Relaxed point defects in GaIn15N16 (I-43m)

Each is one defect in a periodic cell, named by the atoms that it adds and removes. Nearby atoms may have rearranged, and its site needn't be the most stable one. Unless it was free, the lattice is the bulk crystal's, which may come from another functional.

One N vacancy (Ga2In30N31, charge +1), relaxed in r2SCAN+rVV10:
63
Lattice="0 0 -9.9053 0 9.9053 0 9.9053 0 0" pbc="T T T"
In 4.949 4.952 -9.889
In 9.896 4.956 -9.903
In 4.953 9.899 -9.904
N 1.141 1.145 -8.761
N 8.758 8.762 -8.757
N 6.161 1.28 -8.657
N 8.652 3.723 -8.655
N 1.276 6.164 -8.657
N 6.192 6.196 -8.672
N 3.719 8.656 -8.655
In 7.445 0.011 -7.453
In 9.894 2.449 -7.456
In 0.007 7.449 -7.453
In 2.445 9.898 -7.456
In 4.922 2.54 -7.435
In 2.536 4.924 -7.436
In 7.406 4.954 -7.401
In 4.949 7.41 -7.401
N 3.697 1.258 -6.233
N 8.651 1.253 -6.185
N 1.254 3.702 -6.233
N 8.674 6.203 -6.206
N 1.25 8.654 -6.186
N 6.2 8.677 -6.207
N 6.074 3.809 -6.117
N 3.805 6.077 -6.116
In 4.952 0.011 -4.963
In 7.391 2.5 -4.962
Ga 4.945 4.95 -4.958
In 0.007 4.956 -4.962
In 2.496 7.395 -4.961
In 7.403 7.406 -4.953
In 9.902 9.904 -4.951
In 2.503 2.507 -4.947
N 3.81 3.812 -3.81
N 6.087 6.091 -3.82
N 6.196 1.235 -3.7
N 1.253 1.256 -3.725
N 8.671 3.703 -3.707
N 1.233 6.199 -3.7
N 3.7 8.675 -3.707
N 8.651 8.655 -3.721
In 2.444 0.002 -2.451
In 7.454 0.003 -2.453
In 9.903 2.447 -2.451
In 4.95 2.508 -2.509
In 2.505 4.952 -2.509
In 7.396 4.96 -2.505
In 4.957 7.4 -2.505
In -0.001 7.458 -2.454
N 8.653 6.183 -1.253
N 6.179 8.656 -1.253
N 3.722 1.268 -1.236
N 1.263 3.725 -1.237
N 6.185 3.706 -1.215
N 3.703 6.187 -1.215
N 8.759 1.146 -1.143
N 1.143 8.763 -1.143
In 2.425 2.429 -0.011
In 7.462 2.453 -0.002
In 2.45 7.466 -0.002
In 7.453 7.455 -0.005
Ga 9.898 9.901 -0.008

One Ga vacancy (GaIn30N32, charge -3), relaxed in r2SCAN+rVV10:
63
Lattice="0 0 -9.9053 0 9.9053 0 9.9053 0 0" pbc="T T T"
In 2.436 2.435 -9.896
In 4.953 4.953 -9.904
In 7.474 7.473 -9.889
N 3.716 3.716 -8.677
N 6.187 6.184 -8.676
N 1.265 1.264 -8.645
N 6.171 1.261 -8.646
N 8.643 3.734 -8.647
N 1.26 6.171 -8.647
N 3.734 8.64 -8.646
N 8.64 8.639 -8.634
In 2.434 0.013 -7.473
In 0.015 2.434 -7.473
In 9.889 7.469 -7.47
In 7.47 9.89 -7.471
In 4.941 2.505 -7.403
In 2.505 4.942 -7.403
In 7.402 4.966 -7.401
In 4.968 7.4 -7.402
N 3.716 1.23 -6.191
N 8.643 1.261 -6.175
N 1.231 3.717 -6.192
N 8.674 6.183 -6.184
N 1.261 8.641 -6.174
N 6.185 8.674 -6.185
N 6.093 3.812 -6.096
N 3.812 6.094 -6.097
In 0 -0.001 -4.954
In 4.954 0.002 -4.955
In 2.505 2.504 -4.967
In 0.004 4.953 -4.955
Ga 4.951 4.951 -4.957
In 7.401 7.4 -4.965
In 7.402 2.506 -4.942
In 2.507 7.401 -4.941
N 3.812 3.811 -3.814
N 6.091 6.09 -3.817
N 6.187 1.231 -3.724
N 1.261 1.261 -3.737
N 8.674 3.723 -3.725
N 1.232 6.185 -3.724
N 8.644 8.642 -3.734
N 3.723 8.674 -3.725
In 4.969 2.506 -2.507
In 7.402 4.942 -2.507
In 2.507 4.967 -2.508
In 4.942 7.401 -2.506
In 7.474 0.018 -2.435
In 9.889 2.438 -2.44
In 0.02 7.472 -2.435
In 2.438 9.889 -2.439
N 3.735 1.261 -1.267
N 8.64 1.274 -1.269
N 1.262 3.733 -1.268
N 8.644 6.174 -1.265
N 1.274 8.639 -1.268
N 6.174 8.643 -1.265
N 6.185 3.723 -1.233
N 3.723 6.183 -1.233
In 7.47 2.437 -0.018
In 0.001 4.952 -0.004
In 2.437 7.468 -0.019
In 4.954 9.904 -0.002

One Ga vacancy (GaIn30N32, charge -1, atomic moments summing to 1.4 μB), relaxed in r2SCAN+rVV10:
63
Lattice="0 0 -9.9053 0 9.9053 0 9.9053 0 0" pbc="T T T"
In 4.952 0.004 -9.903
In 2.436 2.436 -9.874
In 7.45 2.471 -9.878
In 4.95 4.949 -9.9
In 0.004 4.952 -9.903
In 2.474 7.446 -9.876
N 1.228 1.225 -8.681
N 3.719 3.719 -8.672
N 6.188 6.187 -8.668
N 6.174 1.262 -8.645
N 8.655 3.736 -8.639
N 1.262 6.173 -8.644
N 8.575 8.569 -8.586
N 3.736 8.654 -8.639
In 2.436 0.033 -7.471
In 0.035 2.435 -7.473
In 7.451 0.029 -7.437
In 4.94 2.513 -7.394
In 2.514 4.94 -7.394
In 7.405 4.961 -7.397
In 0.031 7.447 -7.434
In 4.963 7.404 -7.397
N 3.718 1.235 -6.188
N 8.655 1.269 -6.172
N 1.236 3.718 -6.189
N 8.677 6.195 -6.191
N 1.269 8.655 -6.171
N 6.197 8.678 -6.192
N 6.099 3.816 -6.092
N 3.817 6.099 -6.092
In 0.005 0.005 -4.957
In 4.95 0.007 -4.959
In 2.514 2.514 -4.966
In 0.008 4.949 -4.959
Ga 4.953 4.952 -4.955
In 7.395 7.396 -4.968
In 7.404 2.511 -4.947
In 2.512 7.404 -4.947
N 3.817 3.816 -3.808
N 6.093 6.093 -3.814
N 6.188 1.24 -3.721
N 1.262 1.263 -3.734
N 8.676 3.717 -3.713
N 1.241 6.187 -3.721
N 8.644 8.645 -3.743
N 3.716 8.676 -3.712
In 2.474 0.032 -2.461
In 0.031 2.475 -2.461
In 4.962 2.51 -2.504
In 7.395 4.94 -2.511
In 2.511 4.961 -2.504
In 4.942 7.397 -2.511
In 9.88 7.421 -2.487
In 7.426 9.884 -2.483
N 3.736 1.268 -1.253
N 8.573 1.324 -1.34
N 1.269 3.737 -1.252
N 8.644 6.165 -1.263
N 1.325 8.563 -1.345
N 6.168 8.645 -1.263
N 6.196 3.715 -1.231
N 3.716 6.196 -1.231
In 7.427 7.425 -0.023

One Ga vacancy (GaIn30N32, charge -2, atomic moments summing to 0.7 μB), loosely relaxed in r2SCAN+rVV10:
63
Lattice="0 0 -9.9053 0 9.9053 0 9.9053 0 0" pbc="T T T"
In 4.958 0.004 -9.903
In 2.435 2.448 -9.884
In 9.903 4.949 -9.904
In 4.955 4.951 -9.902
In 2.476 7.431 -9.859
In 7.457 7.463 -9.891
N 1.266 1.257 -8.651
N 3.719 3.722 -8.673
N 6.181 6.186 -8.672
N 6.18 1.26 -8.648
N 8.644 3.732 -8.646
N 1.253 6.169 -8.637
N 8.635 8.61 -8.626
N 3.736 8.653 -8.637
In 2.436 0.024 -7.46
In 0.017 2.433 -7.476
In 7.478 9.897 -7.474
In 4.948 2.506 -7.404
In 2.508 4.937 -7.394
In 7.4 4.962 -7.401
In 4.971 7.403 -7.395
In 9.891 7.458 -7.447
N 3.72 1.236 -6.186
N 8.644 1.262 -6.177
N 1.228 3.719 -6.19
N 8.667 6.181 -6.178
N 1.261 8.645 -6.171
N 6.186 8.682 -6.187
N 6.09 3.815 -6.094
N 3.809 6.099 -6.092
In 4.954 0.008 -4.955
In 9.903 0.004 -4.96
In 2.507 2.513 -4.971
In 9.904 4.948 -4.957
Ga 4.949 4.952 -4.956
In 7.391 7.4 -4.969
In 7.399 2.507 -4.947
In 2.506 7.404 -4.948
N 3.809 3.816 -3.81
N 6.083 6.096 -3.814
N 6.181 1.237 -3.722
N 1.252 1.271 -3.74
N 8.666 3.728 -3.724
N 1.236 6.19 -3.718
N 3.71 8.676 -3.709
N 8.636 8.651 -3.74
In 2.474 0.051 -2.475
In 4.969 2.513 -2.505
In 7.391 4.94 -2.509
In 2.506 4.959 -2.504
In 4.95 7.405 -2.504
In 9.862 7.422 -2.487
In 7.459 0.02 -2.443
In 9.888 2.457 -2.446
N 1.362 8.537 -1.37
N 3.736 1.271 -1.254
N 8.646 1.269 -1.285
N 1.26 3.736 -1.263
N 8.636 6.169 -1.258
N 6.175 8.648 -1.26
N 6.187 3.721 -1.227
N 3.712 6.198 -1.234
In 7.48 2.433 -0.014

One In vacancy (Ga2In29N32, charge -3), relaxed in r2SCAN+rVV10:
63
Lattice="0 0 -9.9053 0 9.9053 0 9.9053 0 0" pbc="T T T"
In 4.908 4.912 -9.899
Ga 9.897 9.899 -9.88
N 8.718 8.721 -8.763
N 1.038 1.039 -8.716
N 8.649 3.74 -8.655
N 6.198 6.201 -8.683
N 3.737 8.651 -8.654
N 6.205 1.247 -8.642
N 3.749 3.754 -8.633
N 1.244 6.206 -8.643
In 7.474 0.005 -7.451
In 2.433 0.056 -7.529
In 0.056 2.435 -7.53
In 0.002 7.476 -7.451
In 4.92 2.524 -7.443
In 2.521 4.924 -7.442
In 7.389 4.952 -7.407
In 4.949 7.391 -7.406
N 3.701 1.226 -6.208
N 8.66 1.273 -6.188
N 1.224 3.704 -6.208
N 8.673 6.201 -6.202
N 1.268 8.662 -6.187
N 6.199 8.676 -6.202
N 6.105 3.809 -6.085
N 3.806 6.108 -6.084
In 0.013 0.017 -4.97
In 2.504 2.506 -4.953
In 7.413 2.509 -4.956
Ga 4.949 4.952 -4.96
In 2.505 7.416 -4.955
In 7.401 7.404 -4.953
In 4.939 0.008 -4.942
In 0.004 4.941 -4.943
N 3.816 3.82 -3.817
N 6.094 6.098 -3.811
N 1.247 1.25 -3.721
N 6.211 1.242 -3.721
N 8.681 3.685 -3.7
N 1.238 6.214 -3.721
N 3.682 8.685 -3.7
N 8.657 8.661 -3.732
In 7.443 0.009 -2.458
In 4.918 2.488 -2.47
In 2.485 4.922 -2.471
In 7.42 4.949 -2.51
In 0.005 7.447 -2.458
In 4.945 7.424 -2.51
In 2.463 0.065 -2.376
In 0.061 2.465 -2.377
N 3.776 1.233 -1.278
N 1.228 3.779 -1.28
N 8.647 6.194 -1.255
N 6.19 8.65 -1.255
N 6.216 3.712 -1.247
N 3.708 6.22 -1.248
N 8.744 1.129 -1.147
N 1.127 8.748 -1.148
In 4.925 0.051 -0.019
In 7.458 2.457 -0.002
In 0.048 4.928 -0.02
In 7.436 7.44 -0.008
In 2.453 7.461 -0.001

One In vacancy (Ga2In29N32, charge -1, atomic moments summing to 1.4 μB), loosely relaxed in r2SCAN+rVV10:
63
Lattice="0 0 -9.9053 0 9.9053 0 9.9053 0 0" pbc="T T T"
In 4.949 0.033 -9.875
In 4.914 4.917 -9.884
In 0.029 4.95 -9.876
In 7.439 7.443 -9.904
In 2.457 7.46 -9.903
N 8.736 8.737 -8.752
N 1.002 1.004 -8.68
N 3.689 3.688 -8.711
N 8.65 3.733 -8.65
N 6.201 6.205 -8.676
N 3.73 8.656 -8.65
N 6.206 1.26 -8.639
N 1.257 6.205 -8.639
In 2.473 0.036 -7.48
In 0.034 2.476 -7.482
In 4.916 2.542 -7.452
In 2.541 4.917 -7.454
In 7.46 0.008 -7.447
In 7.393 4.957 -7.401
In 4.953 7.397 -7.402
In 0.006 7.46 -7.447
N 3.713 1.242 -6.204
N 8.665 1.267 -6.19
N 1.239 3.715 -6.204
N 8.675 6.205 -6.198
N 1.263 8.669 -6.189
N 6.202 8.678 -6.197
N 6.1 3.814 -6.09
N 3.81 6.104 -6.091
In 0.005 0.009 -4.962
In 4.945 0.012 -4.953
In 2.509 2.511 -4.956
In 7.404 2.515 -4.96
In 0.009 4.948 -4.953
Ga 4.955 4.959 -4.962
In 2.511 7.407 -4.959
In 7.401 7.403 -4.953
N 3.817 3.822 -3.816
N 6.096 6.101 -3.808
N 6.201 1.245 -3.704
N 1.249 1.253 -3.731
N 8.683 3.698 -3.697
N 1.241 6.204 -3.703
N 3.694 8.686 -3.697
N 8.655 8.659 -3.727
In 7.445 0.006 -2.458
In 4.951 2.539 -2.489
In 2.535 4.954 -2.487
In 7.414 4.959 -2.503
In 0.002 7.448 -2.459
In 4.954 7.418 -2.502
In 2.424 0.016 -2.43
In 0.012 2.428 -2.43
N 3.796 1.188 -1.33
N 1.186 3.798 -1.329
N 6.223 3.72 -1.236
N 3.717 6.226 -1.234
N 8.665 6.185 -1.245
N 6.182 8.669 -1.245
N 8.744 1.131 -1.148
N 1.129 8.746 -1.149
In 7.457 2.46 0.001
Ga 9.866 9.867 -0.022

One In vacancy (Ga2In29N32, charge -2, atomic moments summing to 0.7 μB), loosely relaxed in r2SCAN+rVV10:
63
Lattice="0 0 -9.9053 0 9.9053 0 9.9053 0 0" pbc="T T T"
In 4.935 0.046 -9.902
In 0.038 4.94 -9.895
In 4.914 4.917 -9.889
Ga 9.885 9.887 -9.899
N 8.726 8.727 -8.762
N 1.014 1.018 -8.691
N 3.734 3.74 -8.654
N 8.65 3.737 -8.651
N 6.201 6.205 -8.678
N 3.735 8.655 -8.653
N 6.205 1.253 -8.641
N 1.25 6.207 -8.641
In 2.447 0.049 -7.51
In 0.045 2.45 -7.508
In 7.471 0.005 -7.45
In 4.919 2.533 -7.446
In 2.53 4.922 -7.443
In 7.39 4.956 -7.401
In 4.951 7.394 -7.402
In 0.002 7.473 -7.45
N 3.705 1.232 -6.208
N 8.66 1.271 -6.187
N 1.228 3.707 -6.207
N 8.675 6.203 -6.199
N 1.268 8.662 -6.187
N 6.201 8.678 -6.2
N 6.105 3.811 -6.085
N 3.808 6.108 -6.084
In 0.008 0.011 -4.971
In 2.506 2.508 -4.957
In 7.408 2.511 -4.957
Ga 4.953 4.956 -4.961
In 2.507 7.41 -4.956
In 7.401 7.404 -4.953
In 4.941 0.009 -4.946
In 0.006 4.944 -4.946
N 3.818 3.819 -3.816
N 6.096 6.099 -3.808
N 1.247 1.249 -3.729
N 6.207 1.242 -3.713
N 8.681 3.69 -3.698
N 1.24 6.207 -3.71
N 3.685 8.683 -3.7
N 8.657 8.659 -3.728
In 7.442 0.006 -2.458
In 4.935 2.511 -2.48
In 2.514 4.938 -2.48
In 7.418 4.953 -2.507
In 0.004 7.447 -2.457
In 4.949 7.423 -2.507
In 2.444 0.04 -2.405
In 0.033 2.44 -2.408
N 3.798 1.196 -1.322
N 1.186 3.804 -1.325
N 6.218 3.715 -1.241
N 3.712 6.223 -1.24
N 8.656 6.187 -1.249
N 6.186 8.656 -1.249
N 8.744 1.129 -1.148
N 1.128 8.749 -1.149
In 7.458 2.458 0
In 7.439 7.441 -0.002
In 2.455 7.464 0.001

One interstitial N atom (Ga2In30N33, charge +1, atomic moments summing to 1.5 μB), loosely relaxed in r2SCAN+rVV10:
65
Lattice="0 0 -9.9053 0 9.9053 0 9.9053 0 0" pbc="T T T"
N 0.524 1.133 -8.786
N 8.665 8.698 -8.788
N 1.821 1.232 -8.687
N 6.163 1.251 -8.67
N 3.778 3.787 -8.657
N 8.585 3.76 -8.69
N 1.231 6.184 -8.67
N 6.198 6.209 -8.679
N 3.763 8.604 -8.676
In 9.882 7.461 -7.486
In 7.416 9.891 -7.469
In 4.969 2.52 -7.401
In 2.49 4.967 -7.419
In 7.367 4.985 -7.402
In 4.967 7.361 -7.394
In 9.701 2.607 -7.316
In 2.693 9.757 -7.263
N 8.586 1.233 -6.162
N 1.224 3.712 -6.21
N 8.673 6.208 -6.219
N 1.23 8.653 -6.204
N 6.186 8.66 -6.203
N 3.778 1.264 -6.134
N 6.089 3.83 -6.092
N 3.783 6.097 -6.098
In 9.888 0.003 -4.966
In 2.49 2.504 -4.955
Ga 4.927 4.958 -4.963
In 2.479 7.39 -4.951
In 7.393 7.388 -4.963
In 7.367 2.52 -4.937
In 9.891 4.972 -4.949
In 4.981 9.885 -4.909
N 3.782 3.824 -3.823
N 6.072 6.092 -3.828
N 6.197 1.242 -3.713
N 1.23 1.253 -3.737
N 8.673 3.701 -3.713
N 1.211 6.211 -3.711
N 8.643 8.645 -3.747
N 3.662 8.676 -3.71
In 4.966 2.527 -2.56
In 2.424 0.012 -2.456
In 9.881 2.434 -2.459
In 2.479 4.973 -2.529
In 7.393 4.957 -2.532
In 4.916 7.391 -2.532
In 9.881 7.444 -2.477
In 7.397 9.874 -2.51
N 3.761 1.245 -1.318
N 1.231 3.717 -1.268
N 6.185 3.718 -1.261
N 8.643 6.174 -1.276
N 6.149 8.635 -1.288
N 8.665 1.132 -1.222
N 3.663 6.214 -1.245
N 1.105 8.767 -1.155
In 2.691 2.656 -0.162
Ga 9.657 9.753 -0.167
In 7.416 2.452 -0.031
In 4.981 5.014 -0.036
In 9.888 4.956 -0.013
In 7.397 7.412 -0.048
In 2.424 7.467 -0.003
In 4.95 9.897 -0.024

One interstitial N atom (Ga2In30N33, charge +3), loosely relaxed in r2SCAN+rVV10:
65
Lattice="0 0 -9.9053 0 9.9053 0 9.9053 0 0" pbc="T T T"
In 7.437 2.437 -9.9
In 2.438 7.436 -9.899
In 4.966 9.9 -9.9
N 1.16 1.15 -9.403
N 8.728 8.725 -8.78
N 6.178 1.246 -8.653
N 8.634 3.731 -8.667
N 1.247 6.174 -8.655
N 6.208 6.208 -8.662
N 3.73 8.633 -8.664
N 3.76 3.76 -8.638
N 1.138 1.141 -8.262
In 9.903 7.438 -7.468
In 7.442 9.902 -7.467
In 4.985 2.509 -7.396
In 2.509 4.984 -7.396
In 7.369 4.985 -7.386
In 4.985 7.368 -7.385
In 9.648 2.764 -7.129
In 2.761 9.648 -7.125
N 8.625 1.231 -6.16
N 8.675 6.205 -6.209
N 1.232 8.618 -6.157
N 6.207 8.675 -6.209
N 3.759 1.27 -6.14
N 1.268 3.76 -6.14
N 6.1 3.813 -6.089
N 3.814 6.098 -6.089
In 7.39 7.39 -4.956
In 2.509 2.51 -4.911
In 7.365 2.518 -4.915
Ga 4.954 4.953 -4.95
In 9.882 5.005 -4.901
In 2.52 7.36 -4.914
In 5.006 9.883 -4.903
In 9.901 9.898 -4.932
N 3.815 3.814 -3.798
N 6.088 6.088 -3.814
N 1.247 1.246 -3.723
N 6.205 1.235 -3.7
N 8.674 3.695 -3.7
N 1.235 6.203 -3.698
N 8.643 8.643 -3.731
N 3.696 8.674 -3.702
In 9.901 2.438 -2.467
In 4.996 2.52 -2.539
In 7.391 4.948 -2.511
In 2.52 4.995 -2.538
In 4.948 7.392 -2.511
In 9.867 7.391 -2.505
In 2.441 9.901 -2.467
In 7.391 9.866 -2.505
N 3.745 1.23 -1.279
N 1.232 3.74 -1.28
N 8.643 6.165 -1.254
N 6.165 8.643 -1.253
N 8.714 1.123 -1.185
N 6.207 3.695 -1.225
N 3.695 6.207 -1.226
N 1.125 8.713 -1.186
In 2.788 2.785 -0.277
Ga 9.563 9.561 -0.347
In 5.009 5.009 -0.015
In 9.902 4.964 0
In 7.404 7.404 -0.023

One interstitial N atom (Ga2In30N33, charge -1), loosely relaxed in r2SCAN+rVV10:
65
Lattice="0 0 -9.9053 0 9.9053 0 9.9053 0 0" pbc="T T T"
In 7.496 2.376 -9.885
N 8.817 9.715 -8.858
N 1.291 1.262 -8.82
N 8.663 3.703 -8.66
N 3.708 3.773 -8.66
N 1.248 6.203 -8.671
N 3.738 8.657 -8.659
N 6.109 1.302 -8.635
N 6.163 6.161 -8.642
N 8.348 8.521 -8.401
In 2.476 0.033 -7.484
In 9.903 2.395 -7.487
In 4.916 2.567 -7.386
In 7.41 4.926 -7.398
In 2.488 4.977 -7.395
In 0.009 7.377 -7.39
In 4.945 7.403 -7.384
In 7.233 0.141 -7.237
N 3.699 1.255 -6.203
N 1.216 3.698 -6.232
N 8.644 6.178 -6.172
N 1.246 8.685 -6.228
N 8.644 1.299 -6.123
N 6.085 3.83 -6.079
N 3.794 6.103 -6.084
N 6.091 8.661 -6.087
In 0.004 0.015 -4.956
In 2.507 2.539 -4.97
In 0.016 4.962 -4.967
In 2.506 7.442 -4.971
In 4.892 0.042 -4.887
In 7.399 2.561 -4.914
Ga 4.951 4.977 -4.946
In 7.394 7.406 -4.941
N 3.818 3.827 -3.812
N 6.091 6.1 -3.792
N 6.213 1.248 -3.694
N 1.27 1.276 -3.749
N 8.672 3.775 -3.716
N 1.236 6.235 -3.727
N 3.681 8.675 -3.677
N 8.661 8.659 -3.73
In 2.471 0.042 -2.475
In 7.498 0.033 -2.453
In 4.979 2.537 -2.505
In 0.051 2.559 -2.535
In 2.535 5.014 -2.53
In 7.399 4.962 -2.488
In 4.97 7.433 -2.508
In 0.008 7.47 -2.46
N 3.747 1.274 -1.274
N 8.833 1.266 -1.279
N 1.287 3.785 -1.284
N 8.668 6.2 -1.251
N 6.241 3.687 -1.204
N 3.731 6.232 -1.233
N 6.215 8.679 -1.249
N 1.19 8.771 -1.18
Ga 0.222 0.235 -0.213
In 2.541 2.559 -0.051
In 4.956 0.017 -0.001
In 0.002 4.946 0
In 4.962 4.947 -0.018
In 7.359 7.348 -0.028
In 2.469 7.467 -0.003

One interstitial N atom (Ga2In30N33, charge -3), loosely relaxed in r2SCAN+rVV10:
65
Lattice="0 0 -9.9053 0 9.9053 0 9.9053 0 0" pbc="T T T"
In 2.463 2.455 -9.896
In 7.463 7.467 -9.881
N 6.17 1.238 -8.869
N 1.146 1.137 -8.823
N 3.711 3.699 -8.658
N 8.66 3.71 -8.668
N 1.24 6.182 -8.661
N 6.207 6.19 -8.717
N 3.706 8.633 -8.669
N 8.752 8.79 -8.744
In 0.064 2.458 -7.472
In 9.882 7.459 -7.459
In 2.388 9.878 -7.48
In 7.412 0.076 -7.379
In 2.514 4.965 -7.4
In 7.403 4.965 -7.411
In 4.939 7.35 -7.422
In 4.977 2.463 -7.343
N 3.459 1.23 -6.227
N 8.91 1.249 -6.165
N 6.2 1.274 -6.205
N 1.232 3.762 -6.208
N 8.707 6.187 -6.211
N 6.215 8.456 -6.223
N 1.254 8.586 -6.188
N 6.091 4.018 -6.076
N 3.766 6.11 -6.081
In 5.011 0.063 -5.032
In 7.377 2.458 -5.004
In 2.45 2.515 -4.944
Ga 4.941 5.005 -4.94
In 9.902 4.953 -4.95
In 7.409 7.345 -4.942
In 2.515 7.415 -4.939
In 0.069 9.876 -4.93
N 3.798 3.819 -3.805
N 6.076 6.103 -3.756
N 1.254 1.254 -3.663
N 8.655 3.694 -3.72
N 1.234 6.203 -3.69
N 8.666 8.629 -3.716
N 3.726 8.709 -3.725
N 6.234 1.243 -3.507
In 4.947 2.515 -2.476
In 9.886 2.451 -2.455
In 2.499 4.944 -2.501
In 7.399 4.955 -2.511
In 4.941 7.421 -2.508
In 0.003 7.447 -2.442
In 2.464 9.904 -2.448
In 7.471 9.88 -2.413
N 3.69 1.258 -1.251
N 1.245 3.721 -1.251
N 6.189 8.601 -1.25
N 8.8 1.132 -1.153
N 6.201 3.746 -1.239
N 3.688 6.202 -1.237
N 8.656 6.182 -1.246
N 1.142 8.752 -1.146
In 7.459 2.447 -0.053
In 4.948 4.947 0.001
In 9.901 4.947 0.001
In 2.438 7.445 -0.006
In 4.937 9.877 -0.047
Ga 9.9 9.904 -0.003

One interstitial N atom (Ga2In30N33, charge +2, atomic moments summing to 0.7 μB), loosely relaxed in r2SCAN+rVV10:
65
Lattice="0 0 -9.9053 0 9.9053 0 9.9053 0 0" pbc="T T T"
N 1.119 1.113 -9.317
N 8.75 8.749 -8.794
N 6.185 1.251 -8.663
N 3.721 3.722 -8.661
N 8.648 3.726 -8.659
N 1.251 6.183 -8.663
N 6.201 6.201 -8.681
N 3.729 8.648 -8.66
N 1.112 1.115 -8.101
In 7.457 0.005 -7.475
In 0.005 7.456 -7.475
In 4.98 2.507 -7.408
In 2.508 4.98 -7.406
In 7.376 4.982 -7.401
In 4.983 7.375 -7.4
In 9.69 2.724 -7.149
In 2.724 9.689 -7.15
N 8.674 6.212 -6.223
N 6.211 8.676 -6.222
N 8.611 1.244 -6.144
N 3.771 1.264 -6.139
N 1.264 3.772 -6.137
N 6.096 3.817 -6.101
N 3.818 6.096 -6.1
N 1.247 8.604 -6.145
Ga 4.952 4.951 -4.957
In 7.39 7.391 -4.967
In 2.514 2.514 -4.92
In 7.354 2.523 -4.918
In 9.882 5.011 -4.91
In 2.526 7.352 -4.915
In 5.011 9.884 -4.91
In 9.897 9.891 -4.946
N 3.817 3.818 -3.801
N 6.089 6.088 -3.821
N 1.245 1.244 -3.739
N 6.201 1.236 -3.695
N 8.665 3.709 -3.711
N 1.236 6.2 -3.694
N 8.64 8.637 -3.738
N 3.709 8.665 -3.711
In 9.895 2.446 -2.485
In 4.978 2.516 -2.522
In 2.516 4.977 -2.521
In 7.39 4.953 -2.507
In 4.954 7.389 -2.508
In 9.872 7.405 -2.494
In 2.447 9.894 -2.484
In 7.408 9.873 -2.496
N 3.744 1.227 -1.293
N 1.228 3.741 -1.293
N 8.644 6.168 -1.253
N 6.172 8.642 -1.255
N 8.709 1.135 -1.213
N 6.206 3.698 -1.227
N 3.697 6.208 -1.228
N 1.136 8.707 -1.214
Ga 9.693 9.691 -0.271
In 2.653 2.651 -0.206
In 4.966 0.002 -0.007
In 7.453 2.441 -0.007
In 0.003 4.962 -0.006
In 4.976 4.978 -0.015
In 7.427 7.425 -0.018
In 2.441 7.453 -0.006

One interstitial N atom (Ga2In30N33, charge -2, atomic moments summing to 0.8 μB), relaxed in r2SCAN+rVV10:
65
Lattice="0 0 -9.9053 0 9.9053 0 9.9053 0 0" pbc="T T T"
In 7.459 7.474 -9.897
N 1.147 1.138 -8.832
N 6.184 1.25 -8.771
N 3.705 3.702 -8.661
N 8.667 3.718 -8.662
N 1.244 6.185 -8.667
N 6.205 6.195 -8.729
N 3.708 8.639 -8.658
N 8.755 8.78 -8.749
In 0.072 2.462 -7.48
In 9.891 7.454 -7.46
In 2.383 9.882 -7.48
In 7.452 0.029 -7.359
In 2.506 4.969 -7.402
In 7.41 4.981 -7.42
In 4.937 7.344 -7.423
In 4.942 2.502 -7.32
N 3.47 1.228 -6.211
N 8.907 1.248 -6.176
N 6.205 1.275 -6.216
N 1.234 3.756 -6.206
N 8.708 6.19 -6.209
N 6.213 8.459 -6.212
N 1.254 8.592 -6.188
N 6.094 4.024 -6.087
N 3.765 6.109 -6.083
In 4.972 0.018 -5.059
In 7.405 2.492 -5.03
In 2.439 2.514 -4.932
Ga 4.938 5.008 -4.94
In 9.904 4.953 -4.947
In 7.411 7.333 -4.933
In 2.507 7.408 -4.938
In 0.07 9.875 -4.928
N 3.797 3.817 -3.81
N 1.249 1.249 -3.654
N 8.658 3.695 -3.715
N 6.075 6.099 -3.747
N 1.231 6.201 -3.686
N 8.663 8.63 -3.721
N 3.719 8.699 -3.721
N 6.211 1.227 -3.605
In 4.951 2.502 -2.508
In 2.503 4.947 -2.5
In 7.396 4.943 -2.501
In 4.945 7.428 -2.498
In 9.882 2.45 -2.446
In 0.001 7.45 -2.442
In 2.472 9.903 -2.44
In 7.458 9.892 -2.45
N 1.247 3.72 -1.253
N 8.767 1.133 -1.153
N 3.72 1.254 -1.248
N 6.202 3.705 -1.238
N 3.695 6.203 -1.234
N 8.65 6.182 -1.249
N 6.186 8.641 -1.248
N 1.143 8.755 -1.146
In 7.461 2.446 -0.014
In 2.468 2.454 -0.003
In 4.951 4.936 -0.009
In 9.904 4.952 -0.004
In 2.445 7.451 -0.006
In 4.95 9.896 -0.003
Ga 9.892 9.902 -0.012
